Relaxed crystal structures

Y4CuS3 (Cmmm), relaxed in r2SCAN:
{"group": "Cmmm", "cell": {"a": 7.977, "b": 11.2, "c": 3.884}, "sites": [["Y", "4g", 0.2535, 0, 0], ["Y", "4j", 0, 0.2513, 0.5], ["Cu", "2c", 0.5, 0, 0.5], ["S", "2d", 0, 0, 0.5], ["S", "4e", 0.25, 0.25, 0]]}

Y4CuS3 (R-3m), relaxed in r2SCAN:
{"group": "R-3m", "cell": {"a": 3.891, "c": 39.69}, "sites": [["Cu", "3a", 0, 0, 0], ["Y", "6c", 0, 0, 0.1252], ["Y", "6c", 0, 0, 0.377], ["S", "6c", 0, 0, 0.2475], ["S", "3b", 0, 0, 0.5]]}
